Relaxed crystal structures

Bi7NbSb24S48 (Cm), relaxed in r2SCAN+rVV10:
{"group": "Cm", "cell": {"a": 22.429, "b": 15.479, "c": 14.693, "beta": 129.32}, "sites": [["Bi", "2a", 0, 0, 0], ["Bi", "4b", 0.0023, 0.253, 0.0031], ["Bi", "4b", 0.1573, 0.3747, 0.9615], ["Bi", "4b", 0.1697, 0.1237, 0.9732], ["Nb", "2a", 0.5071, 0, 0.0124], ["Sb", "2a", 0.1168, 0, 0.3887], ["Sb", "2a", 0.3784, 0, 0.1525], ["Sb", "2a", 0.4429, 0, 0.6717], ["Sb", "2a", 0.6161, 0, 0.3957], ["Sb", "2a", 0.8782, 0, 0.1443], ["Sb", "2a", 0.9489, 0, 0.6898], ["Sb", "4b", 0.0538, 0.1238, 0.58], ["Sb", "4b", 0.0548, 0.3748, 0.5772], ["Sb", "4b", 0.1145, 0.2499, 0.3965], ["Sb", "4b", 0.223, 0.1265, 0.2936], ["Sb", "4b", 0.2246, 0.3776, 0.2921], ["Sb", "4b", 0.2908, 0.3746, 0.8286], ["Sb", "4b", 0.297, 0.1229, 0.827], ["Sb", "4b", 0.3777, 0.2514, 0.149], ["Sb", "4b", 0.4433, 0.2504, 0.6725], ["S", "2a", 0.0813, 0, 0.763], ["S", "2a", 0.1642, 0, 0.1044], ["S", "2a", 0.2487, 0, 0.4375], ["S", "2a", 0.2586, 0, 0.9486], ["S", "2a", 0.3628, 0, 0.7982], ["S", "2a", 0.4987, 0, 0.4336], ["S", "2a", 0.5798, 0, 0.7652], ["S", "2a", 0.6526, 0, 0.0923], ["S", "2a", 0.7477, 0, 0.4352], ["S", "2a", 0.7556, 0, 0.943], ["S", "2a", 0.8428, 0, 0.7811], ["S", "2a", 0.997, 0, 0.4368], ["S", "4b", 0.0056, 0.1231, 0.8694], ["S", "4b", 0.0069, 0.3837, 0.8845], ["S", "4b", 0.0803, 0.2526, 0.7677], ["S", "4b", 0.0854, 0.3858, 0.1926], ["S", "4b", 0.0891, 0.1245, 0.2123], ["S", "4b", 0.1639, 0.2485, 0.1021], ["S", "4b", 0.1715, 0.1264, 0.5375], ["S", "4b", 0.1715, 0.3762, 0.5407], ["S", "4b", 0.2449, 0.2565, 0.4307], ["S", "4b", 0.26, 0.2425, 0.9428], ["S", "4b", 0.3264, 0.1252, 0.1969], ["S", "4b", 0.3263, 0.3743, 0.1924], ["S", "4b", 0.3451, 0.2505, 0.7816], ["S", "4b", 0.4133, 0.3746, 0.0302], ["S", "4b", 0.4208, 0.1244, 0.5331], ["S", "4b", 0.4222, 0.372, 0.5385], ["S", "4b", 0.4229, 0.1131, 0.0276], ["S", "4b", 0.4994, 0.25, 0.4339]]}

Bi7RuSb24S48 (Cm), relaxed in r2SCAN+rVV10:
{"group": "Cm", "cell": {"a": 22.543, "b": 15.392, "c": 14.713, "beta": 129.13}, "sites": [["Bi", "2a", 0, 0, 0], ["Bi", "4b", 0.002, 0.2551, 0], ["Bi", "4b", 0.3323, 0.3752, 0.0281], ["Bi", "4b", 0.3424, 0.1249, 0.0365], ["Ru", "2a", 0.4961, 0, 0.9906], ["Sb", "2a", 0.0522, 0, 0.3121], ["Sb", "2a", 0.1246, 0, 0.855], ["Sb", "2a", 0.3821, 0, 0.604], ["Sb", "2a", 0.5547, 0, 0.3194], ["Sb", "2a", 0.6253, 0, 0.8521], ["Sb", "2a", 0.8826, 0, 0.6076], ["Sb", "4b", 0.0548, 0.2511, 0.3209], ["Sb", "4b", 0.1255, 0.2492, 0.8542], ["Sb", "4b", 0.2062, 0.3774, 0.1766], ["Sb", "4b", 0.2089, 0.1253, 0.1714], ["Sb", "4b", 0.2794, 0.1235, 0.7105], ["Sb", "4b", 0.2792, 0.3743, 0.707], ["Sb", "4b", 0.383, 0.2495, 0.6042], ["Sb", "4b", 0.4514, 0.1252, 0.4267], ["Sb", "4b", 0.4521, 0.3754, 0.4235], ["S", "2a", 0.0061, 0, 0.5676], ["S", "2a", 0.1567, 0, 0.2185], ["S", "2a", 0.244, 0, 0.0575], ["S", "2a", 0.2533, 0, 0.5645], ["S", "2a", 0.3463, 0, 0.9045], ["S", "2a", 0.4205, 0, 0.2346], ["S", "2a", 0.506, 0, 0.5714], ["S", "2a", 0.6515, 0, 0.2197], ["S", "2a", 0.7443, 0, 0.0543], ["S", "2a", 0.7526, 0, 0.5622], ["S", "2a", 0.8383, 0, 0.8974], ["S", "2a", 0.9206, 0, 0.2388], ["S", "4b", 0.0051, 0.2506, 0.5702], ["S", "4b", 0.0801, 0.1275, 0.4622], ["S", "4b", 0.0804, 0.3758, 0.4647], ["S", "4b", 0.0824, 0.3846, 0.9768], ["S", "4b", 0.0872, 0.1271, 0.9715], ["S", "4b", 0.1556, 0.2504, 0.2204], ["S", "4b", 0.1757, 0.1249, 0.8073], ["S", "4b", 0.1771, 0.3752, 0.8063], ["S", "4b", 0.2439, 0.2533, 0.0566], ["S", "4b", 0.2542, 0.2468, 0.5657], ["S", "4b", 0.3285, 0.1241, 0.4583], ["S", "4b", 0.3292, 0.3736, 0.4611], ["S", "4b", 0.3386, 0.2505, 0.8993], ["S", "4b", 0.4121, 0.3749, 0.7884], ["S", "4b", 0.4148, 0.1187, 0.8002], ["S", "4b", 0.4204, 0.2483, 0.2347], ["S", "4b", 0.4947, 0.1177, 0.1226], ["S", "4b", 0.495, 0.3762, 0.1306]]}

Bi7IrSb24S48 (P1), relaxed in r2SCAN+D4:
{"group": "P1", "cell": {"a": 13.552, "b": 14.165, "c": 14.051, "alpha": 66.3, "beta": 101.73, "gamma": 65.05}, "sites": [["Ir", "1a", 0.1864, 0.1198, 0.9263], ["Bi", "1a", 0.8471, 0.1557, 0.8775], ["Bi", "1a", 0.1819, 0.596, 0.3967], ["Bi", "1a", 0.8209, 0.6591, 0.3581], ["Bi", "1a", 0.1876, 0.3445, 0.6549], ["Bi", "1a", 0.8519, 0.4004, 0.6336], ["Bi", "1a", 0.1853, 0.8446, 0.1448], ["Bi", "1a", 0.8274, 0.9056, 0.1135], ["Sb", "1a", 0.3418, 0.8083, 0.7815], ["Sb", "1a", 0.6432, 0.4478, 0.967], ["Sb", "1a", 0.5739, 0.8211, 0.0173], ["Sb", "1a", 0.4396, 0.4205, 0.7314], ["Sb", "1a", 0.9634, 0.3677, 0.9528], ["Sb", "1a", 0.0391, 0.8818, 0.8091], ["Sb", "1a", 0.3422, 0.3083, 0.2757], ["Sb", "1a", 0.6338, 0.9516, 0.4605], ["Sb", "1a", 0.5706, 0.3237, 0.5173], ["Sb", "1a", 0.426, 0.9284, 0.2328], ["Sb", "1a", 0.9665, 0.8541, 0.4472], ["Sb", "1a", 0.0356, 0.3824, 0.3058], ["Sb", "1a", 0.3266, 0.0679, 0.5277], ["Sb", "1a", 0.641, 0.7005, 0.7145], ["Sb", "1a", 0.5745, 0.0699, 0.766], ["Sb", "1a", 0.435, 0.6713, 0.4826], ["Sb", "1a", 0.9646, 0.6155, 0.7002], ["Sb", "1a", 0.0385, 0.1396, 0.5805], ["Sb", "1a", 0.3352, 0.5659, 0.0286], ["Sb", "1a", 0.6441, 0.1959, 0.2143], ["Sb", "1a", 0.5788, 0.5647, 0.2695], ["Sb", "1a", 0.428, 0.182, 0.9816], ["Sb", "1a", 0.9667, 0.1129, 0.2032], ["Sb", "1a", 0.031, 0.6392, 0.0594], ["S", "1a", 0.1197, 0.9038, 0.6527], ["S", "1a", 0.8716, 0.3503, 0.1017], ["S", "1a", 0.2821, 0.6476, 0.5535], ["S", "1a", 0.7252, 0.5982, 0.1934], ["S", "1a", 0.6247, 0.6508, 0.9023], ["S", "1a", 0.3778, 0.595, 0.8514], ["S", "1a", 0.6128, 0.3991, 0.6383], ["S", "1a", 0.3408, 0.9043, 0.0743], ["S", "1a", 0.7847, 0.4066, 0.8166], ["S", "1a", 0.2312, 0.8167, 0.9444], ["S", "1a", 0.9596, 0.652, 0.2345], ["S", "1a", 0.0411, 0.6047, 0.515], ["S", "1a", 0.1171, 0.4038, 0.1475], ["S", "1a", 0.8744, 0.8462, 0.5969], ["S", "1a", 0.2691, 0.1586, 0.0552], ["S", "1a", 0.7187, 0.0978, 0.6926], ["S", "1a", 0.6274, 0.1479, 0.4004], ["S", "1a", 0.3829, 0.098, 0.3388], ["S", "1a", 0.6099, 0.9006, 0.1355], ["S", "1a", 0.3813, 0.3516, 0.6089], ["S", "1a", 0.7811, 0.9057, 0.3103], ["S", "1a", 0.2226, 0.3316, 0.4361], ["S", "1a", 1.0285, 0.1297, 0.7722], ["S", "1a", 0.0558, 0.1043, 0.015], ["S", "1a", 0.1143, 0.1544, 0.3938], ["S", "1a", 0.8712, 0.6036, 0.8477], ["S", "1a", 0.2773, 0.8982, 0.3055], ["S", "1a", 0.7229, 0.8474, 0.9441], ["S", "1a", 0.624, 0.9022, 0.6504], ["S", "1a", 0.3765, 0.8444, 0.6024], ["S", "1a", 0.6042, 0.6611, 0.3739], ["S", "1a", 0.3421, 0.114, 0.8682], ["S", "1a", 0.7903, 0.6434, 0.5672], ["S", "1a", 0.2433, 0.0774, 0.6802], ["S", "1a", 0.958, 0.9058, 0.9855], ["S", "1a", 0.0429, 0.8501, 0.2679], ["S", "1a", 0.1171, 0.6508, 0.8984], ["S", "1a", 0.8735, 0.0987, 0.3439], ["S", "1a", 0.279, 0.4045, 0.8022], ["S", "1a", 0.7223, 0.3464, 0.4436], ["S", "1a", 0.6234, 0.4002, 0.1523], ["S", "1a", 0.3763, 0.3436, 0.0978], ["S", "1a", 0.6007, 0.148, 0.8897], ["S", "1a", 0.3829, 0.6045, 0.3554], ["S", "1a", 0.7918, 0.1524, 0.0576], ["S", "1a", 0.2202, 0.5865, 0.186], ["S", "1a", 0.9608, 0.4016, 0.4906], ["S", "1a", 0.0559, 0.3398, 0.7868]]}

Bi7OsSb24S48 (P1), relaxed in r2SCAN+rVV10:
{"group": "P1", "cell": {"a": 13.47, "b": 14.035, "c": 14.113, "alpha": 66.35, "beta": 102.11, "gamma": 65.56}, "sites": [["Os", "1a", 0.1892, 0.1128, 0.9321], ["Bi", "1a", 0.8486, 0.1575, 0.8754], ["Bi", "1a", 0.18, 0.59, 0.4003], ["Bi", "1a", 0.8253, 0.6616, 0.358], ["Bi", "1a", 0.1844, 0.3354, 0.6528], ["Bi", "1a", 0.8436, 0.4065, 0.6253], ["Bi", "1a", 0.1864, 0.8402, 0.1545], ["Bi", "1a", 0.8199, 0.9127, 0.106], ["Sb", "1a", 0.3419, 0.8138, 0.7766], ["Sb", "1a", 0.6433, 0.4466, 0.9678], ["Sb", "1a", 0.5705, 0.8206, 0.0186], ["Sb", "1a", 0.4346, 0.4237, 0.7327], ["Sb", "1a", 0.9659, 0.363, 0.9569], ["Sb", "1a", 0.035, 0.918, 0.8021], ["Sb", "1a", 0.3441, 0.3078, 0.2779], ["Sb", "1a", 0.6415, 0.9461, 0.4644], ["Sb", "1a", 0.5688, 0.322, 0.5181], ["Sb", "1a", 0.4302, 0.9288, 0.2382], ["Sb", "1a", 0.9672, 0.8565, 0.4488], ["Sb", "1a", 0.0293, 0.4022, 0.2958], ["Sb", "1a", 0.3355, 0.0676, 0.5292], ["Sb", "1a", 0.6446, 0.6972, 0.7169], ["Sb", "1a", 0.5759, 0.0669, 0.7672], ["Sb", "1a", 0.4381, 0.6691, 0.4856], ["Sb", "1a", 0.9688, 0.61, 0.7052], ["Sb", "1a", 0.0379, 0.1437, 0.5477], ["Sb", "1a", 0.3271, 0.5765, 0.0206], ["Sb", "1a", 0.6333, 0.2016, 0.2104], ["Sb", "1a", 0.5727, 0.5668, 0.2685], ["Sb", "1a", 0.4286, 0.1823, 0.9829], ["Sb", "1a", 0.9672, 0.1085, 0.2064], ["Sb", "1a", 0.0335, 0.6449, 0.0432], ["S", "1a", 0.1197, 0.9069, 0.6482], ["S", "1a", 0.8731, 0.3498, 0.1018], ["S", "1a", 0.2816, 0.6474, 0.5553], ["S", "1a", 0.7206, 0.5974, 0.193], ["S", "1a", 0.6263, 0.6512, 0.9022], ["S", "1a", 0.3758, 0.6, 0.8472], ["S", "1a", 0.6114, 0.4006, 0.6368], ["S", "1a", 0.3441, 0.9009, 0.0822], ["S", "1a", 0.7848, 0.4067, 0.8168], ["S", "1a", 0.2412, 0.813, 0.9455], ["S", "1a", 0.9579, 0.6504, 0.2358], ["S", "1a", 0.0441, 0.5973, 0.5195], ["S", "1a", 0.118, 0.4045, 0.1476], ["S", "1a", 0.8747, 0.8453, 0.598], ["S", "1a", 0.2713, 0.1594, 0.055], ["S", "1a", 0.7206, 0.0967, 0.6922], ["S", "1a", 0.6279, 0.1478, 0.4017], ["S", "1a", 0.3777, 0.0966, 0.3457], ["S", "1a", 0.611, 0.9001, 0.1364], ["S", "1a", 0.3811, 0.3487, 0.6131], ["S", "1a", 0.7829, 0.9031, 0.3123], ["S", "1a", 0.2185, 0.3415, 0.4338], ["S", "1a", 1.0259, 0.1192, 0.7801], ["S", "1a", 0.055, 0.1068, 0.0187], ["S", "1a", 0.1175, 0.1565, 0.3929], ["S", "1a", 0.8732, 0.6041, 0.8482], ["S", "1a", 0.2791, 0.8994, 0.3077], ["S", "1a", 0.7224, 0.8439, 0.9467], ["S", "1a", 0.6258, 0.9022, 0.6506], ["S", "1a", 0.3775, 0.849, 0.5981], ["S", "1a", 0.6024, 0.6615, 0.3751], ["S", "1a", 0.3425, 0.1087, 0.8716], ["S", "1a", 0.7912, 0.6414, 0.5694], ["S", "1a", 0.232, 0.0865, 0.6744], ["S", "1a", 0.9594, 0.9052, 0.985], ["S", "1a", 0.0429, 0.8485, 0.269], ["S", "1a", 0.1151, 0.6514, 0.8959], ["S", "1a", 0.8759, 0.0962, 0.3479], ["S", "1a", 0.2776, 0.4022, 0.8032], ["S", "1a", 0.718, 0.3478, 0.4415], ["S", "1a", 0.6261, 0.3997, 0.1531], ["S", "1a", 0.3831, 0.3317, 0.1067], ["S", "1a", 0.6045, 0.1448, 0.8902], ["S", "1a", 0.3801, 0.6045, 0.3574], ["S", "1a", 0.7901, 0.1519, 0.0594], ["S", "1a", 0.2198, 0.591, 0.181], ["S", "1a", 0.9569, 0.4017, 0.4879], ["S", "1a", 0.0544, 0.3333, 0.7859]]}

Bi7RhSb24S48 (Cm), relaxed in r2SCAN+rVV10:
{"group": "Cm", "cell": {"a": 22.339, "b": 15.401, "c": 14.756, "beta": 128.69}, "sites": [["Bi", "2a", 0, 0, 0], ["Bi", "4b", 0.0017, 0.2568, 0.0014], ["Bi", "4b", 0.1588, 0.3796, 0.9711], ["Bi", "4b", 0.1626, 0.1247, 0.9656], ["Rh", "2a", 0.462, 0, 0.9425], ["Sb", "2a", 0.118, 0, 0.3975], ["Sb", "2a", 0.3765, 0, 0.1465], ["Sb", "2a", 0.4463, 0, 0.6743], ["Sb", "2a", 0.6186, 0, 0.3947], ["Sb", "2a", 0.8788, 0, 0.1418], ["Sb", "2a", 0.9486, 0, 0.6849], ["Sb", "4b", 0.053, 0.1254, 0.5744], ["Sb", "4b", 0.0531, 0.3749, 0.5743], ["Sb", "4b", 0.1194, 0.2517, 0.3917], ["Sb", "4b", 0.2226, 0.1239, 0.295], ["Sb", "4b", 0.2237, 0.3743, 0.2966], ["Sb", "4b", 0.2872, 0.1288, 0.8204], ["Sb", "4b", 0.2913, 0.3756, 0.8286], ["Sb", "4b", 0.379, 0.248, 0.1497], ["Sb", "4b", 0.447, 0.2498, 0.6781], ["S", "2a", 0.083, 0, 0.7669], ["S", "2a", 0.162, 0, 0.0995], ["S", "2a", 0.249, 0, 0.4378], ["S", "2a", 0.258, 0, 0.9457], ["S", "2a", 0.3426, 0, 0.7713], ["S", "2a", 0.4962, 0, 0.4313], ["S", "2a", 0.582, 0, 0.7645], ["S", "2a", 0.6611, 0, 0.107], ["S", "2a", 0.7501, 0, 0.4386], ["S", "2a", 0.7566, 0, 0.9472], ["S", "2a", 0.8452, 0, 0.7825], ["S", "2a", 0.9939, 0, 0.4325], ["S", "4b", 0.0031, 0.3864, 0.8775], ["S", "4b", 0.0055, 0.1262, 0.8701], ["S", "4b", 0.0829, 0.2533, 0.7692], ["S", "4b", 0.0892, 0.125, 0.2131], ["S", "4b", 0.0914, 0.3717, 0.2205], ["S", "4b", 0.162, 0.2509, 0.1005], ["S", "4b", 0.172, 0.123, 0.5422], ["S", "4b", 0.1726, 0.3749, 0.5399], ["S", "4b", 0.2514, 0.2468, 0.4412], ["S", "4b", 0.2638, 0.2422, 0.9457], ["S", "4b", 0.3253, 0.1241, 0.1939], ["S", "4b", 0.3278, 0.3707, 0.1922], ["S", "4b", 0.3438, 0.2524, 0.7802], ["S", "4b", 0.4131, 0.3752, 0.0275], ["S", "4b", 0.4187, 0.1053, 0.0065], ["S", "4b", 0.422, 0.125, 0.5352], ["S", "4b", 0.4225, 0.3739, 0.5408], ["S", "4b", 0.4951, 0.2503, 0.4316]]}

Bi7PdSb24S48 (P1), relaxed in r2SCAN+rVV10:
{"group": "P1", "cell": {"a": 13.628, "b": 13.99, "c": 13.984, "alpha": 66.85, "beta": 101, "gamma": 64.46}, "sites": [["Pd", "1a", 0.2053, 0.1074, 0.9365], ["Bi", "1a", 0.8021, 0.157, 0.8358], ["Bi", "1a", 0.1774, 0.5907, 0.3931], ["Bi", "1a", 0.8207, 0.662, 0.3587], ["Bi", "1a", 0.1794, 0.3306, 0.6478], ["Bi", "1a", 0.8408, 0.396, 0.6259], ["Bi", "1a", 0.1713, 0.8551, 0.1235], ["Bi", "1a", 0.8263, 0.9121, 0.117], ["Sb", "1a", 0.341, 0.8127, 0.7785], ["Sb", "1a", 0.653, 0.4419, 0.9703], ["Sb", "1a", 0.5797, 0.8201, 0.0218], ["Sb", "1a", 0.4215, 0.4315, 0.7273], ["Sb", "1a", 0.9641, 0.3598, 0.9496], ["Sb", "1a", 0.0343, 0.8854, 0.8023], ["Sb", "1a", 0.3442, 0.3111, 0.2797], ["Sb", "1a", 0.6447, 0.9487, 0.4696], ["Sb", "1a", 0.5559, 0.3449, 0.5045], ["Sb", "1a", 0.4309, 0.9259, 0.2396], ["Sb", "1a", 0.9706, 0.8529, 0.4497], ["Sb", "1a", 0.0358, 0.3854, 0.2997], ["Sb", "1a", 0.332, 0.0663, 0.5319], ["Sb", "1a", 0.6571, 0.6892, 0.7225], ["Sb", "1a", 0.5771, 0.0631, 0.7725], ["Sb", "1a", 0.4232, 0.6823, 0.4804], ["Sb", "1a", 0.9665, 0.6107, 0.6984], ["Sb", "1a", 0.024, 0.1446, 0.5539], ["Sb", "1a", 0.3376, 0.5685, 0.0278], ["Sb", "1a", 0.6568, 0.1916, 0.2214], ["Sb", "1a", 0.5725, 0.5788, 0.2605], ["Sb", "1a", 0.4189, 0.193, 0.9814], ["Sb", "1a", 0.9677, 0.1078, 0.1981], ["Sb", "1a", 0.0321, 0.6415, 0.0541], ["S", "1a", 0.1219, 0.9002, 0.6502], ["S", "1a", 0.8745, 0.351, 0.0996], ["S", "1a", 0.2715, 0.6552, 0.5505], ["S", "1a", 0.7286, 0.5977, 0.1961], ["S", "1a", 0.6212, 0.6543, 0.9011], ["S", "1a", 0.3793, 0.5964, 0.8513], ["S", "1a", 0.6169, 0.3982, 0.6405], ["S", "1a", 0.3557, 0.8946, 0.0856], ["S", "1a", 0.7818, 0.4097, 0.8153], ["S", "1a", 0.2191, 0.8342, 0.9347], ["S", "1a", 0.9584, 0.6534, 0.2353], ["S", "1a", 0.0413, 0.5977, 0.5166], ["S", "1a", 0.1269, 0.397, 0.151], ["S", "1a", 0.8797, 0.8448, 0.601], ["S", "1a", 0.2754, 0.1711, 0.0647], ["S", "1a", 0.7192, 0.0915, 0.6961], ["S", "1a", 0.6302, 0.1511, 0.4057], ["S", "1a", 0.3886, 0.0935, 0.3544], ["S", "1a", 0.6141, 0.9031, 0.1403], ["S", "1a", 0.3818, 0.3509, 0.6079], ["S", "1a", 0.7857, 0.9047, 0.3154], ["S", "1a", 0.2153, 0.3417, 0.4331], ["S", "1a", 0.9509, 0.146, 0.7206], ["S", "1a", 0.0534, 0.1024, -0.0021], ["S", "1a", 0.125, 0.1513, 0.392], ["S", "1a", 0.8758, 0.6009, 0.8509], ["S", "1a", 0.2762, 0.9003, 0.3066], ["S", "1a", 0.728, 0.8428, 0.9488], ["S", "1a", 0.6252, 0.904, 0.6538], ["S", "1a", 0.3777, 0.8467, 0.6009], ["S", "1a", 0.6003, 0.6684, 0.3752], ["S", "1a", 0.3572, 0.1083, 0.8722], ["S", "1a", 0.7884, 0.6477, 0.5688], ["S", "1a", 0.2153, 0.0915, 0.6776], ["S", "1a", 0.9591, 0.8984, 0.9845], ["S", "1a", 0.0434, 0.8519, 0.2642], ["S", "1a", 0.1253, 0.6429, 0.9033], ["S", "1a", 0.8812, 0.0965, 0.3494], ["S", "1a", 0.2698, 0.4097, 0.7993], ["S", "1a", 0.7111, 0.3635, 0.4306], ["S", "1a", 0.6254, 0.4031, 0.1528], ["S", "1a", 0.3855, 0.3422, 0.1045], ["S", "1a", 0.6118, 0.1487, 0.8892], ["S", "1a", 0.3887, 0.5959, 0.3627], ["S", "1a", 0.7871, 0.157, 0.0618], ["S", "1a", 0.2167, 0.5911, 0.1845], ["S", "1a", 0.9578, 0.3994, 0.4873], ["S", "1a", 0.0557, 0.3244, 0.781]]}

Bi7PtSb24S48 (P1), relaxed in r2SCAN+rVV10:
{"group": "P1", "cell": {"a": 13.636, "b": 13.99, "c": 14.003, "alpha": 66.84, "beta": 101.11, "gamma": 64.49}, "sites": [["Pt", "1a", 0.2052, 0.1065, 0.9386], ["Bi", "1a", 0.8414, 0.1595, 0.8607], ["Bi", "1a", 0.177, 0.5908, 0.3932], ["Bi", "1a", 0.8262, 0.6663, 0.3631], ["Bi", "1a", 0.1706, 0.3271, 0.6503], ["Bi", "1a", 0.8008, 0.4095, 0.5822], ["Bi", "1a", 0.1793, 0.8424, 0.1354], ["Bi", "1a", 0.8209, 0.9132, 0.1079], ["Sb", "1a", 0.3418, 0.812, 0.7787], ["Sb", "1a", 0.6573, 0.4399, 0.971], ["Sb", "1a", 0.5789, 0.8175, 0.0248], ["Sb", "1a", 0.4234, 0.4323, 0.7306], ["Sb", "1a", 0.9636, 0.3608, 0.9482], ["Sb", "1a", 0.0239, 0.9054, 0.7927], ["Sb", "1a", 0.3444, 0.3104, 0.2805], ["Sb", "1a", 0.6555, 0.9404, 0.4728], ["Sb", "1a", 0.5546, 0.3237, 0.526], ["Sb", "1a", 0.419, 0.9377, 0.2385], ["Sb", "1a", 0.9704, 0.8546, 0.4484], ["Sb", "1a", 0.032, 0.3973, 0.2983], ["Sb", "1a", 0.3377, 0.0651, 0.5315], ["Sb", "1a", 0.6532, 0.6919, 0.7197], ["Sb", "1a", 0.5724, 0.0618, 0.7763], ["Sb", "1a", 0.4217, 0.6805, 0.4782], ["Sb", "1a", 0.9677, 0.6058, 0.7], ["Sb", "1a", 0.0344, 0.143, 0.5441], ["Sb", "1a", 0.3312, 0.5764, 0.0227], ["Sb", "1a", 0.6421, 0.2013, 0.2173], ["Sb", "1a", 0.5774, 0.5694, 0.2646], ["Sb", "1a", 0.4321, 0.184, 0.982], ["Sb", "1a", 0.9666, 0.1068, 0.2027], ["Sb", "1a", 0.036, 0.6383, 0.0458], ["S", "1a", 0.1221, 0.9033, 0.6471], ["S", "1a", 0.8759, 0.35, 0.1014], ["S", "1a", 0.2718, 0.6538, 0.552], ["S", "1a", 0.7276, 0.5959, 0.1952], ["S", "1a", 0.6214, 0.6544, 0.9002], ["S", "1a", 0.3775, 0.5985, 0.8492], ["S", "1a", 0.6172, 0.398, 0.6399], ["S", "1a", 0.3553, 0.8923, 0.0903], ["S", "1a", 0.7808, 0.409, 0.8163], ["S", "1a", 0.2161, 0.8356, 0.9323], ["S", "1a", 0.9582, 0.652, 0.2367], ["S", "1a", 0.0437, 0.5951, 0.5206], ["S", "1a", 0.1272, 0.3986, 0.149], ["S", "1a", 0.8813, 0.843, 0.6024], ["S", "1a", 0.2757, 0.1639, 0.0726], ["S", "1a", 0.7107, 0.0943, 0.7001], ["S", "1a", 0.6309, 0.1501, 0.4065], ["S", "1a", 0.3864, 0.0935, 0.3533], ["S", "1a", 0.6141, 0.901, 0.1423], ["S", "1a", 0.3886, 0.3492, 0.6097], ["S", "1a", 0.786, 0.9043, 0.315], ["S", "1a", 0.2168, 0.3428, 0.4326], ["S", "1a", 0.95, 0.1437, 0.7204], ["S", "1a", 0.0574, 0.0996, 0.0041], ["S", "1a", 0.1255, 0.1532, 0.3928], ["S", "1a", 0.8747, 0.6, 0.8503], ["S", "1a", 0.2699, 0.9039, 0.3052], ["S", "1a", 0.7282, 0.8422, 0.9514], ["S", "1a", 0.626, 0.902, 0.6535], ["S", "1a", 0.3792, 0.8471, 0.6006], ["S", "1a", 0.6118, 0.6517, 0.3849], ["S", "1a", 0.3539, 0.1059, 0.8761], ["S", "1a", 0.7876, 0.6487, 0.5692], ["S", "1a", 0.2196, 0.0906, 0.6776], ["S", "1a", 0.9577, 0.9045, 0.9821], ["S", "1a", 0.0416, 0.8501, 0.2639], ["S", "1a", 0.1255, 0.6405, 0.9017], ["S", "1a", 0.8802, 0.0958, 0.3494], ["S", "1a", 0.2768, 0.4053, 0.8017], ["S", "1a", 0.719, 0.3517, 0.4349], ["S", "1a", 0.6259, 0.403, 0.1544], ["S", "1a", 0.3895, 0.3398, 0.1082], ["S", "1a", 0.5992, 0.1493, 0.8935], ["S", "1a", 0.3817, 0.6008, 0.3581], ["S", "1a", 0.7895, 0.1548, 0.0604], ["S", "1a", 0.2154, 0.5923, 0.1819], ["S", "1a", 0.959, 0.4003, 0.482], ["S", "1a", 0.0544, 0.3165, 0.7815]]}

Bi7HfSb24S48 (Cm), relaxed in r2SCAN+rVV10:
{"group": "Cm", "cell": {"a": 22.47, "b": 15.475, "c": 14.696, "beta": 129.31}, "sites": [["Bi", "2a", 0, 0, 0], ["Bi", "4b", 0.0012, 0.2535, 0.0019], ["Bi", "4b", 0.1598, 0.3747, 0.9643], ["Bi", "4b", 0.1681, 0.1239, 0.9713], ["Hf", "2a", 0.5059, 0, 0.0114], ["Sb", "2a", 0.1157, 0, 0.3884], ["Sb", "2a", 0.3763, 0, 0.1519], ["Sb", "2a", 0.4429, 0, 0.6718], ["Sb", "2a", 0.6153, 0, 0.399], ["Sb", "2a", 0.8773, 0, 0.1439], ["Sb", "2a", 0.9478, 0, 0.6883], ["Sb", "4b", 0.0523, 0.1238, 0.5787], ["Sb", "4b", 0.0535, 0.3743, 0.5782], ["Sb", "4b", 0.1139, 0.2498, 0.3965], ["Sb", "4b", 0.222, 0.1264, 0.293], ["Sb", "4b", 0.2238, 0.3776, 0.2928], ["Sb", "4b", 0.2906, 0.3743, 0.8278], ["Sb", "4b", 0.2951, 0.1226, 0.8242], ["Sb", "4b", 0.3763, 0.2513, 0.1478], ["Sb", "4b", 0.4427, 0.2508, 0.6717], ["S", "2a", 0.0801, 0, 0.7619], ["S", "2a", 0.1628, 0, 0.1028], ["S", "2a", 0.2475, 0, 0.4362], ["S", "2a", 0.2574, 0, 0.9474], ["S", "2a", 0.3563, 0, 0.7897], ["S", "2a", 0.4992, 0, 0.4338], ["S", "2a", 0.5791, 0, 0.7634], ["S", "2a", 0.6555, 0, 0.0942], ["S", "2a", 0.7468, 0, 0.4349], ["S", "2a", 0.7552, 0, 0.9424], ["S", "2a", 0.8423, 0, 0.7806], ["S", "2a", 0.996, 0, 0.4348], ["S", "4b", 0.0046, 0.1233, 0.8681], ["S", "4b", 0.0065, 0.3841, 0.8817], ["S", "4b", 0.0791, 0.2523, 0.7654], ["S", "4b", 0.0849, 0.3846, 0.1924], ["S", "4b", 0.0881, 0.125, 0.2107], ["S", "4b", 0.1628, 0.2488, 0.1005], ["S", "4b", 0.1704, 0.126, 0.5369], ["S", "4b", 0.1715, 0.3758, 0.5416], ["S", "4b", 0.2444, 0.2555, 0.4311], ["S", "4b", 0.2579, 0.2443, 0.9427], ["S", "4b", 0.3248, 0.125, 0.196], ["S", "4b", 0.3254, 0.3746, 0.1921], ["S", "4b", 0.3441, 0.25, 0.7798], ["S", "4b", 0.4129, 0.3738, 0.0295], ["S", "4b", 0.4204, 0.1147, 0.0253], ["S", "4b", 0.42, 0.1243, 0.5319], ["S", "4b", 0.4209, 0.3725, 0.5369], ["S", "4b", 0.4987, 0.2501, 0.4333]]}
